Relaxed surfaces of W7N8 (Cmmm)

Miller indices refer to the conventional cell with roughly a = 4.1 Å, b = 20.6 Å, c = 4.1 Å. A slab's termination, or an adsorbate's site, needn't be the most stable one. Unless it was free, the lattice is the bulk crystal's, which may come from another functional.

A (010) slab (8 N and 7 W atoms), relaxed in RPBE:
15
Lattice="4.0832 0 0 0 4.1618 0 0 0 23.1723" pbc="T T F"
N 2.042 0 7.432
N 0 2.081 7.437
W 0 0 7.545
W 0 2.081 9.442
W 2.042 0 9.458
N 2.042 2.081 9.545
W 0 0 11.586
N 2.042 0 11.586
N 0 2.081 11.586
N 2.042 2.081 13.627
W 2.042 0 13.714
W 0 2.081 13.73
W 0 0 15.627
N 2.042 0 15.74
N 0 2.081 15.735

A (010) slab with O added as an adsorbate (16 N, 1 O and 14 W atoms), relaxed in RPBE with the first 18 atoms held:
31
Lattice="4.0832 4.1618 0 -4.0832 4.1618 0 0 0 23.1723" pbc="T T F"
N 0 2.081 6.187
N -2.042 4.162 6.182
N 2.042 4.162 6.182
N 0 6.243 6.187
W 0 0 6.295
W 0 4.162 6.295
W 0 2.081 8.192
W -2.042 4.162 8.208
W 2.042 4.162 8.208
W 0 6.243 8.192
N -2.042 2.081 8.295
N 2.042 2.081 8.295
W 0 0 10.336
N 0 2.081 10.336
N -2.042 4.162 10.336
W 0 4.162 10.336
N 2.042 4.162 10.336
N 0 6.243 10.336
N -2.045 6.234 12.404
W 0 6.166 12.38
N 2.045 6.234 12.405
W 0 2.162 12.46
W -1.983 4.167 12.455
W 1.984 4.167 12.456
N 0 1.992 14.421
N -2.085 4.148 14.427
N 2.086 4.148 14.426
W 0 4.337 14.408
N 0 6.247 14.467
W 0.001 0.094 14.965
O 0 0.118 16.677

A (010) slab (16 N and 14 W atoms), relaxed in RPBE with the first 18 atoms held:
30
Lattice="4.0832 4.1618 0 -4.0832 4.1618 0 0 0 23.1723" pbc="T T F"
N 0 2.081 6.187
N -2.042 4.162 6.182
N 2.042 4.162 6.182
N 0 6.243 6.187
W 0 0 6.295
W 0 4.162 6.295
W 0 2.081 8.192
W -2.042 4.162 8.208
W 2.042 4.162 8.208
W 0 6.243 8.192
N -2.042 2.081 8.295
N 2.042 2.081 8.295
W 0 0 10.336
N 0 2.081 10.336
N -2.042 4.162 10.336
W 0 4.162 10.336
N 2.042 4.162 10.336
N 0 6.243 10.336
N -2.042 6.236 12.373
N 2.042 6.236 12.373
W 0 2.064 12.46
W -2.042 4.167 12.463
W 2.041 4.167 12.463
W 0 6.226 12.46
W 0 0.08 14.379
W 0 4.242 14.379
N 0 2.053 14.489
N -2.042 4.145 14.487
N 2.041 4.144 14.487
N 0 6.215 14.489
